Relaxed point defects in BiVO4 (I41/a)

Each is one defect in a periodic cell, named by the atoms that it adds and removes. Nearby atoms may have rearranged, and its site needn't be the most stable one. Unless it was free, the lattice is the bulk crystal's, which may come from another functional.

One O vacancy (Bi10O39V10), relaxed in HSE06:
59
Lattice="7.6628 2.5543 -5.8179 5.1086 10.2171 -11.6358 -10.2171 5.1086 11.6358" pbc="T T T"
V 7.769 11.38 -13.067
O 6.511 10.613 -12.207
O 9.033 12.051 -12.099
O 9 9.452 -11.134
O 6.491 13.214 -11.056
Bi 5.22 11.441 -10.179
V 7.772 8.821 -10.149
O 7.162 10.147 -9.278
O 5.975 7.713 -8.168
O 5.957 12.656 -8.222
O 4.523 10.119 -8.068
O 4.586 15.283 -8.064
V 5.234 8.869 -7.179
Bi 2.712 11.405 -7.181
O 3.929 8.031 -6.374
O 3.956 13.151 -6.379
O 6.639 4.534 -6.257
O 3.973 5.452 -5.217
O 3.775 10.543 -5.213
O 1.374 12.073 -5.227
Bi 2.571 8.692 -4.539
V 5.261 6.252 -4.342
V 0.136 11.354 -4.338
Bi 2.656 14.018 -4.267
Bi 2.735 3.849 -4.191
O 0.896 10.059 -3.456
O 4.539 2.523 -3.39
O 0.906 5.073 -3.399
O -0.509 12.556 -3.378
O 0.793 15.208 -3.423
O 3.404 4.998 -2.393
O -1.713 15.341 -2.406
O 1.957 2.477 -2.27
O 2.01 7.664 -2.267
Bi 0.26 8.91 -1.609
Bi 0.22 13.911 -1.569
V 2.688 6.298 -1.452
Bi 0.153 3.733 -1.384
V -2.436 11.326 -1.444
O 1.453 5.621 -0.539
O -1.223 7.056 -0.404
O -1.236 11.812 -0.408
O -1.203 4.486 0.569
O -3.738 13.225 0.624
Bi 0.007 6.415 1.446
V -3.052 8.573 2.005
O -3.07 10.251 2.347
O -1.64 2.475 2.393
O -3.11 4.892 2.416
O -1.678 7.439 2.42
O -4.044 7.811 3.361
O -5.623 10.343 3.547
Bi -2.316 6.243 4.311
V -4.949 8.951 4.511
O -6.303 8.105 5.138
O -3.747 4.354 5.315
O -3.879 6.993 6.375
O -6.4 5.705 6.469
V -5.066 6.32 7.341
